Relaxed structures: Si0.46875Ge0.40625Sn0.125/Ge on Ge(110)

Each layer is strained to the substrate's lattice, and an alloy is one quasirandom cell.

A superlattice of the two layers (Ge90Si30Sn8), relaxed in r2SCAN:
128
Lattice="7.9903 0 0 0 11.3 0 0 0 31.9613" pbc="T T T"
Ge 5.997 4.279 0.941
Si 4.032 11.183 0.91
Si 2.006 4.296 0.987
Si 3.971 5.622 1.012
Ge 0.038 5.686 1.019
Ge 1.984 9.925 0.956
Si 6.027 9.886 1
Si 7.98 11.292 1.034
Ge 6.116 2.773 2.839
Si 0.062 1.398 2.948
Ge 1.899 2.935 2.946
Ge 3.976 7.099 2.917
Si 6.014 8.421 2.863
Sn 3.957 1.364 2.989
Si 0.022 7.135 2.957
Ge 1.98 8.542 2.973
Sn 6.028 4.334 4.869
Ge 0.138 0.067 4.983
Ge 1.967 4.279 5.01
Ge 3.904 5.77 4.973
Ge 0.097 5.856 5
Si 1.991 9.839 5.021
Sn 5.994 9.857 5
Si 3.849 11.245 5.112
Si 0.119 1.322 7.037
Si 3.863 1.281 7.029
Sn 5.979 2.696 7.032
Ge 1.995 2.818 7.043
Si 0.029 7.134 7.028
Ge 3.964 7.104 7.045
Si 1.957 8.495 6.991
Si 6.032 8.404 7.104
Ge 1.977 9.88 8.95
Si 6.022 9.874 8.947
Si 3.998 11.16 8.889
Si 2.004 4.289 8.959
Ge 5.989 4.349 9.017
Si 3.943 5.647 8.98
Ge 0.061 5.715 8.971
Si 0.013 11.271 8.97
Si 6.009 8.434 10.834
Si 0.049 1.402 10.883
Ge 6.115 2.805 10.887
Ge 1.895 2.924 10.911
Si 0.014 7.138 10.931
Ge 3.973 7.104 10.892
Sn 3.966 1.364 10.964
Ge 1.974 8.524 10.974
Ge 0.127 0.07 12.918
Sn 6.031 4.327 12.945
Ge 3.904 5.758 12.934
Ge 1.957 4.289 12.962
Ge 0.09 5.864 12.975
Si 1.98 9.849 13.001
Sn 5.996 9.852 12.98
Si 3.851 11.238 13.095
Si 0.123 1.323 14.964
Si 3.843 1.299 14.993
Ge 1.985 2.816 14.968
Si 0.031 7.124 15.017
Ge 3.953 7.117 14.982
Si 1.956 8.509 14.979
Sn 5.976 2.674 15.094
Si 6.021 8.381 15.071
Ge 0.024 5.677 16.949
Ge 0.03 11.264 16.942
Ge 1.992 4.222 16.98
Ge 3.959 5.672 16.977
Ge 1.991 9.823 16.99
Ge 5.988 9.869 16.952
Ge 3.954 11.264 16.972
Ge 5.985 4.31 17.09
Ge 7.978 1.401 18.947
Ge 3.997 1.404 18.963
Ge 1.991 2.808 18.977
Ge 5.989 2.838 19.027
Ge 3.988 7.061 18.991
Ge 7.983 7.054 18.979
Ge 1.987 8.454 19.005
Ge 5.988 8.482 18.978
Ge 3.995 0.001 20.973
Ge 7.98 0.003 20.968
Ge 1.993 4.224 20.979
Ge 5.988 4.218 21.029
Ge 3.995 5.636 20.985
Ge 7.981 5.635 20.977
Ge 1.991 9.895 20.978
Ge 5.988 9.881 20.984
Ge 3.991 1.401 22.981
Ge 7.988 1.402 22.985
Ge 1.995 2.818 22.987
Ge 5.989 2.811 23.011
Ge 0 7.055 22.973
Ge 3.989 7.054 22.983
Ge 1.994 8.473 22.974
Ge 5.991 8.466 22.982
Ge 1.996 4.231 24.99
Ge 5.994 4.234 24.988
Ge 0.001 5.648 24.979
Ge 3.994 5.646 24.99
Ge 1.996 9.872 24.98
Ge 5.994 9.872 24.987
Ge 0.002 11.288 24.989
Ge 3.993 11.284 24.976
Ge 0.005 1.4 26.997
Ge 3.996 1.405 26.967
Ge 2.001 2.819 26.993
Ge 5.996 2.813 26.968
Ge 0.006 7.049 26.988
Ge 3.995 7.054 26.997
Ge 1.999 8.469 26.983
Ge 5.997 8.466 26.993
Ge 3.998 0.009 28.972
Ge 2.009 4.214 29.011
Ge 5.992 4.221 28.954
Ge 0.004 5.627 28.984
Ge 4.002 5.646 29.004
Ge 2.01 9.882 28.98
Ge 5.992 9.887 28.989
Ge 0.008 11.297 29.013
Ge 5.998 2.828 30.947
Ge 4.013 1.386 30.999
Ge 7.987 1.4 31.037
Ge 2.007 2.821 31.041
Ge 4.01 7.043 31.026
Ge 7.989 7.065 30.963
Ge 1.999 8.454 30.966
Ge 6.007 8.492 31.001
